Relaxed crystal structures

PaBeAl3C4 (Cm), relaxed in r2SCAN:
{"group": "Im", "cell": {"a": 8.099, "b": 3.221, "c": 7.859, "beta": 91.44}, "sites": [["Pa", "2a", 0, 0, 0], ["Be", "2a", 0.1903, 0, 0.3443], ["Al", "2a", 0.6486, 0, 0.1605], ["Al", "2a", 0.8202, 0, 0.6465], ["Al", "2a", 0.3658, 0, 0.8232], ["C", "2a", 0.4234, 0, 0.2512], ["C", "2a", 0.75, 0, 0.4086], ["C", "2a", 0.5936, 0, 0.7457], ["C", "2a", 0.2641, 0, 0.5698]]}

LaPaAl8C8 (P-1), relaxed in r2SCAN:
{"group": "P-1", "cell": {"a": 6.016, "b": 6.015, "c": 6.645, "alpha": 105.77, "beta": 105.7, "gamma": 85.78}, "sites": [["Pa", "1a", 0, 0, 0], ["La", "1b", 0, 0, 0.5], ["Al", "2i", 0.824, 0.5434, 0.0897], ["Al", "2i", 0.8199, 0.5331, 0.5915], ["Al", "2i", 0.4571, 0.8179, 0.8222], ["Al", "2i", 0.466, 0.8263, 0.3187], ["C", "2i", 0.8411, 0.3461, 0.29], ["C", "2i", 0.8338, 0.3345, 0.8022], ["C", "2i", 0.6661, 0.8427, 0.1175], ["C", "2i", 0.6523, 0.8314, 0.6262]]}

Sc2HfAl2C4 (R-3m), relaxed in r2SCAN:
{"group": "R-3m", "cell": {"a": 3.349, "c": 33.661}, "sites": [["Hf", "3a", 0, 0, 0], ["Sc", "6c", 0, 0, 0.4097], ["Al", "6c", 0, 0, 0.1925], ["C", "6c", 0, 0, 0.2936], ["C", "6c", 0, 0, 0.1273]]}

Sc2Al2C3 (R-3m), no spin, relaxed in r2SCAN:
{"group": "R-3m", "cell": {"a": 3.376, "c": 25.643}, "sites": [["C", "3a", 0, 0, 0], ["Sc", "6c", 0, 0, 0.3813], ["C", "6c", 0, 0, 0.2181], ["Al", "6c", 0, 0, 0.1329]]}

Sc9Hf4Al7C16 (R3m), relaxed in r2SCAN:
{"group": "R3m", "cell": {"a": 6.744, "c": 33.824}, "sites": [["Hf", "3a", 0, 0, 0], ["Hf", "9b", 0.5004, 0.4996, -0.0005], ["Sc", "3a", 0, 0, 0.4082], ["Sc", "9b", 0.4998, 0.5002, 0.4088], ["Sc", "3a", 0, 0, 0.5887], ["Sc", "9b", 0.4975, 0.5025, 0.5911], ["Sc", "3a", 0, 0, 0.1922], ["Al", "9b", 0.4995, 0.5005, 0.1923], ["Al", "3a", 0, 0, 0.8072], ["Al", "9b", 0.5025, 0.4975, 0.8059], ["C", "3a", 0, 0, 0.293], ["C", "9b", 0.5006, 0.4994, 0.2938], ["C", "3a", 0, 0, 0.7056], ["C", "9b", 0.5002, 0.4998, 0.7058], ["C", "3a", 0, 0, 0.1256], ["C", "9b", 0.5006, 0.4994, 0.1266], ["C", "3a", 0, 0, 0.8721], ["C", "9b", 0.5078, 0.4922, 0.874]]}

Sc15Hf7Al13C28 (R3), relaxed in r2SCAN:
{"group": "R3", "cell": {"a": 8.912, "c": 33.853}, "sites": [["Sc", "3a", 0, 0, 0], ["Hf", "9b", 0.2842, 0.8565, -0.0003], ["Hf", "9b", 0.7172, 0.1448, 0.0001], ["Sc", "3a", 0, 0, 0.409], ["Sc", "9b", 0.2827, 0.8546, 0.4087], ["Sc", "9b", 0.7148, 0.1426, 0.4082], ["Sc", "3a", 0, 0, 0.5907], ["Sc", "9b", 0.2861, 0.8555, 0.5907], ["Sc", "9b", 0.7168, 0.1375, 0.5921], ["Hf", "3a", 0, 0, 0.1921], ["Al", "9b", 0.2892, 0.8572, 0.1923], ["Al", "9b", 0.7114, 0.1424, 0.1924], ["Al", "3a", 0, 0, 0.8072], ["Al", "9b", 0.2838, 0.8639, 0.8051], ["Al", "9b", 0.7119, 0.1414, 0.8071], ["C", "3a", 0, 0, 0.2932], ["C", "9b", 0.2885, 0.8586, 0.2939], ["C", "9b", 0.7154, 0.1397, 0.2931], ["C", "3a", 0, 0, 0.7058], ["C", "9b", 0.2842, 0.861, 0.707], ["C", "9b", 0.7113, 0.141, 0.706], ["C", "3a", 0, 0, 0.1275], ["C", "9b", 0.2882, 0.8569, 0.1271], ["C", "9b", 0.712, 0.1424, 0.1272], ["C", "3a", 0, 0, 0.8725], ["C", "9b", 0.283, 0.8667, 0.8732], ["C", "9b", 0.711, 0.1412, 0.8724]]}

Sc17HfZr7Al15C32 (Cm), relaxed in r2SCAN:
{"group": "Cm", "cell": {"a": 11.699, "b": 13.513, "c": 11.476, "beta": 99.78}, "sites": [["Sc", "2a", 0, 0, 0], ["Zr", "2a", 0.5011, 0, 0.0009], ["Zr", "4b", 0.2491, 0.1249, -0.0003], ["Zr", "4b", 0.7516, 0.1244, -0.0003], ["Zr", "4b", 0.0001, 0.2507, 0.0009], ["Sc", "2a", 0.2052, 0, 0.2266], ["Sc", "2a", 0.7037, 0, 0.2282], ["Sc", "4b", 0.4549, 0.125, 0.2299], ["Sc", "4b", 0.9552, 0.1251, 0.2269], ["Sc", "4b", 0.2054, 0.2512, 0.2281], ["Sc", "2a", 0.7951, 0, 0.7701], ["Sc", "2a", 0.3019, 0, 0.7751], ["Sc", "4b", 0.0425, 0.1281, 0.7761], ["Sc", "4b", 0.5463, 0.1248, 0.7706], ["Sc", "4b", 0.7956, 0.2497, 0.77], ["Hf", "2a", 0.0967, 0, 0.5775], ["Al", "2a", 0.5962, 0, 0.577], ["Al", "4b", 0.3494, 0.1259, 0.5766], ["Al", "4b", 0.8442, 0.126, 0.577], ["Al", "4b", 0.0963, 0.2511, 0.5768], ["Al", "2a", 0.8974, 0, 0.4167], ["Al", "2a", 0.404, 0, 0.4222], ["Al", "4b", 0.1567, 0.1292, 0.4168], ["Al", "4b", 0.653, 0.1245, 0.4223], ["Al", "4b", 0.9047, 0.2489, 0.4221], ["C", "2a", 0.1487, 0, 0.8748], ["C", "2a", 0.6473, 0, 0.8791], ["C", "4b", 0.3982, 0.125, 0.8794], ["C", "4b", 0.8944, 0.1266, 0.8777], ["C", "4b", 0.1463, 0.2495, 0.8797], ["C", "2a", 0.8519, 0, 0.1231], ["C", "2a", 0.3532, 0, 0.1209], ["C", "4b", 0.1063, 0.1266, 0.123], ["C", "4b", 0.6027, 0.1247, 0.1208], ["C", "4b", 0.8546, 0.2489, 0.1205], ["C", "2a", 0.0645, 0, 0.384], ["C", "2a", 0.5634, 0, 0.382], ["C", "4b", 0.3163, 0.1256, 0.3826], ["C", "4b", 0.8127, 0.1257, 0.3828], ["C", "4b", 0.0638, 0.2509, 0.382], ["C", "2a", 0.9281, 0, 0.6199], ["C", "2a", 0.4367, 0, 0.6171], ["C", "4b", 0.192, 0.1312, 0.6184], ["C", "4b", 0.6847, 0.1247, 0.6165], ["C", "4b", 0.9375, 0.2489, 0.6168]]}

Sc18Zr6TaAl15C32 (Cm), relaxed in r2SCAN:
{"group": "Cm", "cell": {"a": 11.689, "b": 13.506, "c": 11.487, "beta": 99.76}, "sites": [["Sc", "2a", -0.0005, 0, 0.0003], ["Sc", "2a", 0.5, 0, 0], ["Zr", "4b", 0.2497, 0.1246, -0.0012], ["Zr", "4b", 0.749, 0.1239, -0.0008], ["Zr", "4b", -0.0005, 0.2509, 0.0006], ["Sc", "2a", 0.2053, 0, 0.2249], ["Sc", "2a", 0.7011, 0, 0.2256], ["Sc", "4b", 0.4546, 0.124, 0.2275], ["Sc", "4b", 0.9535, 0.1262, 0.2249], ["Sc", "4b", 0.2042, 0.2513, 0.2263], ["Sc", "2a", 0.7939, 0, 0.7715], ["Sc", "2a", 0.3014, 0, 0.7763], ["Sc", "4b", 0.0427, 0.1275, 0.7766], ["Sc", "4b", 0.5446, 0.1244, 0.7715], ["Sc", "4b", 0.7962, 0.2484, 0.7712], ["Ta", "2a", 0.0953, 0, 0.5729], ["Al", "2a", 0.5958, 0, 0.5769], ["Al", "4b", 0.3484, 0.125, 0.5762], ["Al", "4b", 0.8445, 0.1266, 0.5759], ["Al", "4b", 0.0945, 0.2517, 0.5761], ["Al", "2a", 0.8956, 0, 0.4139], ["Al", "2a", 0.4037, 0, 0.4211], ["Al", "4b", 0.1555, 0.1298, 0.4147], ["Al", "4b", 0.6526, 0.1243, 0.4215], ["Al", "4b", 0.9035, 0.2496, 0.4212], ["C", "2a", 0.1487, 0, 0.8765], ["C", "2a", 0.649, 0, 0.8774], ["C", "4b", 0.395, 0.1268, 0.877], ["C", "4b", 0.8946, 0.1262, 0.8766], ["C", "4b", 0.1454, 0.2501, 0.8791], ["C", "2a", 0.8508, 0, 0.1231], ["C", "2a", 0.3508, 0, 0.122], ["C", "4b", 0.1044, 0.1265, 0.1234], ["C", "4b", 0.6036, 0.1263, 0.1209], ["C", "4b", 0.8544, 0.2497, 0.1199], ["C", "2a", 0.0643, 0, 0.3878], ["C", "2a", 0.5629, 0, 0.3812], ["C", "4b", 0.3153, 0.1252, 0.3837], ["C", "4b", 0.8127, 0.1258, 0.3834], ["C", "4b", 0.0631, 0.2509, 0.3829], ["C", "2a", 0.9342, 0, 0.617], ["C", "2a", 0.4363, 0, 0.6173], ["C", "4b", 0.1867, 0.1263, 0.6156], ["C", "4b", 0.6852, 0.1248, 0.6153], ["C", "4b", 0.9359, 0.2497, 0.6165]]}

Lu17HfZr7Al15C32 (Cm), relaxed in r2SCAN:
{"group": "Cm", "cell": {"a": 11.902, "b": 13.737, "c": 11.801, "beta": 99.69}, "sites": [["Lu", "2a", 0, 0, 0], ["Zr", "2a", 0.5009, 0, 0.0007], ["Zr", "4b", 0.25, 0.1253, 0.0001], ["Zr", "4b", 0.7507, 0.1247, -0.0004], ["Zr", "4b", 0.0001, 0.2513, 0.0008], ["Lu", "2a", 0.206, 0, 0.2287], ["Lu", "2a", 0.7033, 0, 0.2292], ["Lu", "4b", 0.455, 0.125, 0.2304], ["Lu", "4b", 0.9553, 0.1253, 0.2288], ["Lu", "4b", 0.2059, 0.2516, 0.2292], ["Lu", "2a", 0.7939, 0, 0.7689], ["Lu", "2a", 0.3009, 0, 0.7738], ["Lu", "4b", 0.0431, 0.1279, 0.7741], ["Lu", "4b", 0.5458, 0.1248, 0.7699], ["Lu", "4b", 0.7948, 0.2503, 0.7692], ["Hf", "2a", 0.0959, 0, 0.5733], ["Al", "2a", 0.5954, 0, 0.5736], ["Al", "4b", 0.3486, 0.1259, 0.5733], ["Al", "4b", 0.8434, 0.1261, 0.5739], ["Al", "4b", 0.0955, 0.2514, 0.5734], ["Al", "2a", 0.897, 0, 0.4212], ["Al", "2a", 0.4046, 0, 0.4256], ["Al", "4b", 0.1576, 0.1299, 0.4209], ["Al", "4b", 0.6534, 0.1244, 0.4257], ["Al", "4b", 0.9051, 0.249, 0.4256], ["C", "2a", 0.1502, 0, 0.8778], ["C", "2a", 0.6473, 0, 0.8825], ["C", "4b", 0.3986, 0.1251, 0.8829], ["C", "4b", 0.8939, 0.1275, 0.8799], ["C", "4b", 0.147, 0.2497, 0.883], ["C", "2a", 0.8499, 0, 0.1203], ["C", "2a", 0.3527, 0, 0.1173], ["C", "4b", 0.1063, 0.1277, 0.1203], ["C", "4b", 0.6017, 0.1246, 0.1169], ["C", "4b", 0.8538, 0.2491, 0.1169], ["C", "2a", 0.0648, 0, 0.3867], ["C", "2a", 0.5639, 0, 0.3862], ["C", "4b", 0.3168, 0.1256, 0.3867], ["C", "4b", 0.8131, 0.1257, 0.3869], ["C", "4b", 0.0643, 0.251, 0.3861], ["C", "2a", 0.9278, 0, 0.6136], ["C", "2a", 0.4359, 0, 0.6126], ["C", "4b", 0.1904, 0.1308, 0.6126], ["C", "4b", 0.6839, 0.1246, 0.6121], ["C", "4b", 0.9367, 0.2491, 0.6124]]}

Lu20Pa3HfZrAl15C32 (Cm), relaxed in r2SCAN:
{"group": "Cm", "cell": {"a": 12.044, "b": 13.943, "c": 11.945, "beta": 99.61}, "sites": [["Zr", "2a", -0.0039, 0, 0.0004], ["Pa", "2a", 0.4991, 0, 0.0007], ["Lu", "4b", 0.2464, 0.1236, 0.0001], ["Lu", "4b", 0.7505, 0.1239, -0.0002], ["Pa", "4b", -0.002, 0.2486, 0.0009], ["Lu", "2a", 0.2048, 0, 0.2302], ["Lu", "2a", 0.7075, 0, 0.2331], ["Lu", "4b", 0.4536, 0.125, 0.2377], ["Lu", "4b", 0.954, 0.124, 0.2334], ["Lu", "4b", 0.2067, 0.2499, 0.2329], ["Lu", "2a", 0.7928, 0, 0.7672], ["Lu", "2a", 0.2956, 0, 0.7704], ["Lu", "4b", 0.0434, 0.1266, 0.7704], ["Lu", "4b", 0.5456, 0.1247, 0.763], ["Lu", "4b", 0.7922, 0.249, 0.7653], ["Hf", "2a", 0.0956, 0, 0.5727], ["Al", "2a", 0.5955, 0, 0.5718], ["Al", "4b", 0.348, 0.126, 0.5723], ["Al", "4b", 0.843, 0.126, 0.5723], ["Al", "4b", 0.0951, 0.2512, 0.572], ["Al", "2a", 0.8973, 0, 0.4241], ["Al", "2a", 0.4041, 0, 0.4276], ["Al", "4b", 0.1579, 0.1299, 0.4233], ["Al", "4b", 0.6539, 0.1244, 0.4269], ["Al", "4b", 0.9051, 0.2486, 0.427], ["C", "2a", 0.1448, 0, 0.8735], ["C", "2a", 0.6418, 0, 0.8746], ["C", "4b", 0.4002, 0.1254, 0.8755], ["C", "4b", 0.8993, 0.1235, 0.8788], ["C", "4b", 0.1427, 0.2499, 0.8752], ["C", "2a", 0.8581, 0, 0.123], ["C", "2a", 0.3579, 0, 0.1261], ["C", "4b", 0.1015, 0.1247, 0.1218], ["C", "4b", 0.6014, 0.1249, 0.1234], ["C", "4b", 0.8586, 0.2496, 0.1263], ["C", "2a", 0.0657, 0, 0.3892], ["C", "2a", 0.565, 0, 0.39], ["C", "4b", 0.3165, 0.1259, 0.3884], ["C", "4b", 0.8133, 0.1252, 0.3879], ["C", "4b", 0.0656, 0.2509, 0.3897], ["C", "2a", 0.9266, 0, 0.6094], ["C", "2a", 0.4349, 0, 0.609], ["C", "4b", 0.1897, 0.1305, 0.6111], ["C", "4b", 0.6841, 0.1249, 0.6111], ["C", "4b", 0.9354, 0.2488, 0.6091]]}

Lu20Pa3HfZrAl15C32 (P1), relaxed in r2SCAN:
{"group": "P1", "cell": {"a": 9.213, "b": 9.209, "c": 11.906, "alpha": 96.27, "beta": 96.32, "gamma": 98.34}, "sites": [["Zr", "1a", -0.0022, -0.0066, -0.0009], ["Pa", "1a", 0.5019, 0.4983, 0.0005], ["Hf", "1a", 0.1256, 0.3644, 0.0004], ["Lu", "1a", 0.3716, 0.1214, 0.0001], ["Lu", "1a", 0.6293, 0.8726, -0.0007], ["Lu", "1a", 0.8785, 0.6234, -0.0001], ["Pa", "1a", 0.7508, 0.2441, 0.0004], ["Pa", "1a", 0.2488, 0.7478, 0.0006], ["Lu", "1a", 0.2047, 0.2025, 0.2308], ["Lu", "1a", 0.7093, 0.7078, 0.2339], ["Lu", "1a", 0.3283, 0.5771, 0.2368], ["Lu", "1a", 0.5793, 0.3284, 0.2377], ["Lu", "1a", 0.8332, 0.0784, 0.2339], ["Lu", "1a", 0.0793, 0.83, 0.2334], ["Lu", "1a", 0.9587, 0.4561, 0.233], ["Lu", "1a", 0.4579, 0.9563, 0.2338], ["Lu", "1a", 0.7947, 0.7927, 0.7651], ["Lu", "1a", 0.2981, 0.2956, 0.7696], ["Lu", "1a", 0.917, 0.1689, 0.7699], ["Lu", "1a", 0.1713, 0.916, 0.7693], ["Lu", "1a", 0.4223, 0.6695, 0.7629], ["Lu", "1a", 0.6734, 0.4209, 0.7633], ["Lu", "1a", 0.5428, 0.0404, 0.7637], ["Lu", "1a", 0.0438, 0.5397, 0.7646], ["Lu", "1a", 0.0965, 0.0973, 0.5774], ["Al", "1a", 0.5957, 0.5955, 0.572], ["Al", "1a", 0.2216, 0.4762, 0.5722], ["Al", "1a", 0.4763, 0.2219, 0.5726], ["Al", "1a", 0.7168, 0.9675, 0.5723], ["Al", "1a", 0.9678, 0.7166, 0.5725], ["Al", "1a", 0.8455, 0.3475, 0.5716], ["Al", "1a", 0.3476, 0.8456, 0.5722], ["Al", "1a", 0.8992, 0.8991, 0.4254], ["Al", "1a", 0.404, 0.4042, 0.4281], ["Al", "1a", 0.0295, 0.2876, 0.4248], ["Al", "1a", 0.287, 0.0297, 0.4248], ["Al", "1a", 0.529, 0.7781, 0.4265], ["Al", "1a", 0.7784, 0.5293, 0.4263], ["Al", "1a", 0.6578, 0.154, 0.4269], ["Al", "1a", 0.1542, 0.6581, 0.4274], ["C", "1a", 0.1447, 0.1534, 0.877], ["C", "1a", 0.64, 0.6418, 0.8743], ["C", "1a", 0.2718, 0.5209, 0.8795], ["C", "1a", 0.5284, 0.2759, 0.8759], ["C", "1a", 0.7759, 0.0228, 0.8782], ["C", "1a", 0.0239, 0.7796, 0.8803], ["C", "1a", 0.899, 0.3938, 0.8802], ["C", "1a", 0.3913, 0.8936, 0.8752], ["C", "1a", 0.8585, 0.861, 0.1225], ["C", "1a", 0.3472, 0.3576, 0.1198], ["C", "1a", 0.9835, 0.2331, 0.1168], ["C", "1a", 0.2267, 0.9754, 0.1206], ["C", "1a", 0.4775, 0.7266, 0.1238], ["C", "1a", 0.7259, 0.4771, 0.1236], ["C", "1a", 0.6084, 0.1113, 0.1265], ["C", "1a", 0.1071, 0.605, 0.1227], ["C", "1a", 0.0651, 0.0662, 0.3833], ["C", "1a", 0.5647, 0.5647, 0.3891], ["C", "1a", 0.191, 0.4437, 0.3875], ["C", "1a", 0.4429, 0.1914, 0.3871], ["C", "1a", 0.688, 0.9386, 0.3869], ["C", "1a", 0.9387, 0.688, 0.3869], ["C", "1a", 0.8149, 0.3167, 0.3878], ["C", "1a", 0.3161, 0.8154, 0.3883], ["C", "1a", 0.9199, 0.9199, 0.6117], ["C", "1a", 0.4349, 0.4354, 0.6098], ["C", "1a", 0.0588, 0.3313, 0.6131], ["C", "1a", 0.3305, 0.0592, 0.6133], ["C", "1a", 0.5583, 0.8074, 0.6111], ["C", "1a", 0.8079, 0.5584, 0.6116], ["C", "1a", 0.6895, 0.1852, 0.6093], ["C", "1a", 0.1848, 0.6895, 0.6101]]}
